Relaxed structures from a DFT study of SiF4 adsorbed on bare Ni(111)

They can include metastable forms and reference structures, such as a clean host or a free molecule. Learned potentials proposed many of the starting structures, and made any amorphous part.

A slab (F4Ni64Si, net moment 50.4 μB), relaxed in r2SCAN+rVV10 with the first 32 atoms held:
69
Lattice="9.8011 0 0 -4.9006 8.488 0 0 0 23" pbc="T T F"
Ni 0 1.415 5
Ni 2.45 1.415 5
Ni 4.901 1.415 5
Ni 7.351 1.415 5
Ni -1.225 3.537 5
Ni 1.225 3.537 5
Ni 3.675 3.537 5
Ni 6.126 3.537 5
Ni -2.45 5.659 5
Ni 0 5.659 5
Ni 2.45 5.659 5
Ni 4.901 5.659 5
Ni -3.675 7.781 5
Ni -1.225 7.781 5
Ni 1.225 7.781 5
Ni 3.675 7.781 5
Ni 1.225 0.707 7.001
Ni 3.675 0.707 7.001
Ni 6.126 0.707 7.001
Ni 8.576 0.707 7.001
Ni 0 2.829 7.001
Ni 2.45 2.829 7.001
Ni 4.901 2.829 7.001
Ni 7.351 2.829 7.001
Ni -1.225 4.951 7.001
Ni 1.225 4.951 7.001
Ni 3.675 4.951 7.001
Ni 6.126 4.951 7.001
Ni -2.45 7.073 7.001
Ni 0 7.073 7.001
Ni 2.45 7.073 7.001
Ni 4.901 7.073 7.001
Ni -1.212 2.114 8.992
Ni 1.238 2.114 8.992
Ni 3.688 2.115 8.992
Ni 6.139 2.114 8.992
Ni -2.438 4.237 8.992
Ni 0.013 4.236 8.999
Ni 2.463 4.237 8.992
Ni 4.913 4.237 8.991
Ni -3.663 6.359 8.991
Ni -1.213 6.358 8.992
Ni 1.238 6.358 8.992
Ni 3.689 6.359 8.991
Ni -4.888 8.48 8.991
Ni -2.438 8.48 8.992
Ni 0.013 8.48 8.992
Ni 2.464 8.48 8.991
Ni 0.02 1.4 10.975
Ni 2.471 1.402 10.977
Ni 4.92 1.403 10.978
Ni 7.37 1.402 10.977
Ni -1.207 3.524 10.982
Ni 1.247 3.524 10.983
Ni 3.697 3.525 10.977
Ni 6.144 3.525 10.977
Ni -2.433 5.648 10.975
Ni 0.02 5.649 10.982
Ni 2.472 5.648 10.975
Ni 4.92 5.647 10.978
Ni -3.656 7.769 10.978
Ni -1.206 7.77 10.977
Ni 1.246 7.77 10.977
Ni 3.695 7.769 10.978
F -1.263 3.5 13.982
F 1.298 3.491 13.98
F 0.025 5.713 13.984
Si 0.02 4.234 14.488
F 0.021 4.232 16.047

A slab (F4Ni64Si, net moment 50.4 μB), relaxed in r2SCAN+rVV10 with the first 32 atoms held:
69
Lattice="9.8011 0 0 -4.9006 8.488 0 0 0 23" pbc="T T F"
Ni 0 1.415 5
Ni 2.45 1.415 5
Ni 4.901 1.415 5
Ni 7.351 1.415 5
Ni -1.225 3.537 5
Ni 1.225 3.537 5
Ni 3.675 3.537 5
Ni 6.126 3.537 5
Ni -2.45 5.659 5
Ni 0 5.659 5
Ni 2.45 5.659 5
Ni 4.901 5.659 5
Ni -3.675 7.781 5
Ni -1.225 7.781 5
Ni 1.225 7.781 5
Ni 3.675 7.781 5
Ni 1.225 0.707 7.001
Ni 3.675 0.707 7.001
Ni 6.126 0.707 7.001
Ni 8.576 0.707 7.001
Ni 0 2.829 7.001
Ni 2.45 2.829 7.001
Ni 4.901 2.829 7.001
Ni 7.351 2.829 7.001
Ni -1.225 4.951 7.001
Ni 1.225 4.951 7.001
Ni 3.675 4.951 7.001
Ni 6.126 4.951 7.001
Ni -2.45 7.073 7.001
Ni 0 7.073 7.001
Ni 2.45 7.073 7.001
Ni 4.901 7.073 7.001
Ni -1.212 2.114 8.992
Ni 1.238 2.114 8.991
Ni 3.688 2.114 8.991
Ni 6.139 2.115 8.992
Ni -2.437 4.237 8.992
Ni 0.013 4.237 8.995
Ni 2.463 4.237 8.995
Ni 4.914 4.237 8.991
Ni -3.663 6.359 8.991
Ni -1.213 6.359 8.991
Ni 1.238 6.358 8.995
Ni 3.689 6.359 8.991
Ni -4.888 8.48 8.991
Ni -2.438 8.48 8.991
Ni 0.013 8.481 8.992
Ni 2.464 8.48 8.991
Ni 0.019 1.402 10.976
Ni 2.472 1.402 10.976
Ni 4.921 1.403 10.978
Ni 7.37 1.403 10.978
Ni -1.207 3.524 10.976
Ni 1.245 3.523 10.982
Ni 3.698 3.524 10.976
Ni 6.146 3.525 10.978
Ni -2.432 5.647 10.977
Ni 0.018 5.648 10.982
Ni 2.473 5.649 10.982
Ni 4.922 5.647 10.976
Ni -3.655 7.769 10.978
Ni -1.206 7.771 10.976
Ni 1.245 7.772 10.976
Ni 3.696 7.771 10.976
F 1.252 3.474 13.983
F -0.024 5.694 13.982
F 2.537 5.689 13.979
Si 1.255 4.953 14.488
F 1.258 4.955 16.047

A slab (F4Ni64Si, net moment 50.4 μB), relaxed in r2SCAN+rVV10 with the first 32 atoms held:
69
Lattice="9.8011 0 0 -4.9006 8.488 0 0 0 23" pbc="T T F"
Ni 0 1.415 5
Ni 2.45 1.415 5
Ni 4.901 1.415 5
Ni 7.351 1.415 5
Ni -1.225 3.537 5
Ni 1.225 3.537 5
Ni 3.675 3.537 5
Ni 6.126 3.537 5
Ni -2.45 5.659 5
Ni 0 5.659 5
Ni 2.45 5.659 5
Ni 4.901 5.659 5
Ni -3.675 7.781 5
Ni -1.225 7.781 5
Ni 1.225 7.781 5
Ni 3.675 7.781 5
Ni 1.225 0.707 7.001
Ni 3.675 0.707 7.001
Ni 6.126 0.707 7.001
Ni 8.576 0.707 7.001
Ni 0 2.829 7.001
Ni 2.45 2.829 7.001
Ni 4.901 2.829 7.001
Ni 7.351 2.829 7.001
Ni -1.225 4.951 7.001
Ni 1.225 4.951 7.001
Ni 3.675 4.951 7.001
Ni 6.126 4.951 7.001
Ni -2.45 7.073 7.001
Ni 0 7.073 7.001
Ni 2.45 7.073 7.001
Ni 4.901 7.073 7.001
Ni -1.212 2.114 8.991
Ni 1.238 2.114 8.991
Ni 3.688 2.114 8.992
Ni 6.139 2.114 8.991
Ni -2.437 4.236 8.992
Ni 0.013 4.236 8.991
Ni 2.463 4.236 8.992
Ni 4.913 4.236 8.991
Ni -3.663 6.359 8.992
Ni -1.212 6.359 8.995
Ni 1.237 6.359 8.995
Ni 3.688 6.359 8.991
Ni -4.888 8.481 8.991
Ni -2.438 8.481 8.991
Ni 0.013 8.48 8.995
Ni 2.464 8.481 8.991
Ni 0.02 1.403 10.978
Ni 2.47 1.405 10.976
Ni 4.92 1.405 10.976
Ni 7.371 1.405 10.976
Ni -1.207 3.524 10.976
Ni 1.246 3.524 10.976
Ni 3.696 3.525 10.978
Ni 6.145 3.525 10.978
Ni -2.433 5.646 10.976
Ni 0.02 5.644 10.982
Ni 2.472 5.646 10.976
Ni 4.92 5.646 10.978
Ni -3.657 7.768 10.976
Ni -1.207 7.77 10.982
Ni 1.247 7.77 10.982
Ni 3.697 7.768 10.976
F 0.016 5.581 13.982
F -1.263 7.8 13.981
F 1.298 7.798 13.981
Si 0.017 7.06 14.487
F 0.016 7.06 16.047

A slab (F4Ni64Si, net moment 39.7 μB), relaxed in rev-vdW-DF2 with the first 32 atoms held:
69
Lattice="9.8913 0 0 -4.9457 8.5661 0 0 0 23.2116" pbc="T T F"
Ni 0 1.428 5.046
Ni 2.472 1.428 5.046
Ni 4.946 1.428 5.046
Ni 7.419 1.428 5.046
Ni -1.236 3.57 5.046
Ni 1.236 3.57 5.046
Ni 3.709 3.57 5.046
Ni 6.182 3.57 5.046
Ni -2.473 5.711 5.046
Ni 0 5.711 5.046
Ni 2.473 5.711 5.046
Ni 4.946 5.711 5.046
Ni -3.709 7.853 5.046
Ni -1.236 7.853 5.046
Ni 1.236 7.853 5.046
Ni 3.709 7.853 5.046
Ni 1.236 0.714 7.065
Ni 3.709 0.714 7.065
Ni 6.182 0.714 7.065
Ni 8.655 0.714 7.065
Ni 0 2.855 7.065
Ni 2.472 2.855 7.065
Ni 4.946 2.855 7.065
Ni 7.419 2.855 7.065
Ni -1.236 4.997 7.065
Ni 1.236 4.997 7.065
Ni 3.709 4.997 7.065
Ni 6.182 4.997 7.065
Ni -2.473 7.138 7.065
Ni 0 7.138 7.065
Ni 2.473 7.138 7.065
Ni 4.946 7.138 7.065
Ni -1.233 2.139 9.078
Ni 1.24 2.139 9.078
Ni 3.713 2.139 9.079
Ni 6.186 2.139 9.079
Ni -2.47 4.281 9.078
Ni 0.003 4.281 9.079
Ni 2.476 4.281 9.078
Ni 4.949 4.281 9.079
Ni -3.706 6.422 9.079
Ni -1.233 6.422 9.078
Ni 1.24 6.422 9.078
Ni 3.713 6.422 9.079
Ni -4.942 8.563 9.079
Ni -2.47 8.564 9.079
Ni 0.003 8.564 9.079
Ni 2.476 8.563 9.079
Ni 0.003 1.425 11.075
Ni 2.476 1.425 11.076
Ni 4.948 1.426 11.077
Ni 7.421 1.425 11.076
Ni -1.234 3.567 11.075
Ni 1.24 3.567 11.075
Ni 3.712 3.567 11.076
Ni 6.184 3.567 11.076
Ni -2.471 5.709 11.075
Ni 0.003 5.709 11.075
Ni 2.476 5.709 11.075
Ni 4.948 5.709 11.077
Ni 3.712 7.85 11.077
Ni -3.707 7.85 11.077
Ni -1.234 7.85 11.076
Ni 1.239 7.85 11.076
F -1.294 3.512 14.334
F 1.283 3.512 14.337
F -0.005 5.744 14.339
Si -0.006 4.255 14.853
F -0.008 4.253 16.427

A slab (F4Ni64Si, net moment 39.7 μB), relaxed in vdW-DF2 with the first 32 atoms held:
69
Lattice="10.2343 0 0 -5.1172 8.8632 0 0 0 24.0166" pbc="T T F"
Ni 0 1.478 5.221
Ni 2.558 1.478 5.221
Ni 5.118 1.478 5.221
Ni 7.676 1.478 5.221
Ni -1.279 3.693 5.221
Ni 1.279 3.693 5.221
Ni 3.837 3.693 5.221
Ni 6.397 3.693 5.221
Ni -2.558 5.909 5.221
Ni 0 5.909 5.221
Ni 2.558 5.909 5.221
Ni 5.118 5.909 5.221
Ni -3.837 8.125 5.221
Ni -1.279 8.125 5.221
Ni 1.279 8.125 5.221
Ni 3.837 8.125 5.221
Ni 1.279 0.738 7.31
Ni 3.837 0.738 7.31
Ni 6.397 0.738 7.31
Ni 8.955 0.738 7.31
Ni 0 2.954 7.31
Ni 2.558 2.954 7.31
Ni 5.118 2.954 7.31
Ni 7.676 2.954 7.31
Ni -1.279 5.17 7.31
Ni 1.279 5.17 7.31
Ni 3.837 5.17 7.31
Ni 6.397 5.17 7.31
Ni -2.558 7.386 7.31
Ni 0 7.386 7.31
Ni 2.558 7.386 7.31
Ni 5.118 7.386 7.31
Ni -0.001 -0.001 9.393
Ni 2.558 0 9.393
Ni 5.117 0 9.393
Ni 7.675 0 9.393
Ni 1.279 2.215 9.392
Ni 3.837 2.216 9.393
Ni 6.396 2.216 9.394
Ni 8.954 2.215 9.392
Ni -2.56 4.432 9.392
Ni -0.001 4.431 9.393
Ni 2.559 4.432 9.392
Ni 5.117 4.432 9.393
Ni -3.839 6.647 9.393
Ni -1.28 6.648 9.392
Ni 1.279 6.648 9.392
Ni 3.838 6.648 9.393
Ni -0.003 1.478 11.46
Ni 2.555 1.478 11.461
Ni 5.114 1.479 11.462
Ni 7.673 1.478 11.461
Ni -1.283 3.694 11.458
Ni 1.277 3.694 11.457
Ni 3.835 3.695 11.461
Ni 6.393 3.695 11.461
Ni -2.562 5.91 11.46
Ni -0.003 5.911 11.458
Ni 2.556 5.911 11.46
Ni 5.114 5.91 11.462
Ni -3.841 8.126 11.462
Ni -1.283 8.126 11.461
Ni 1.276 8.126 11.461
Ni 3.835 8.126 11.462
F -1.259 3.662 14.816
F 1.334 3.651 14.806
F 0.047 5.903 14.813
Si 0.042 4.405 15.335
F 0.049 4.403 16.919
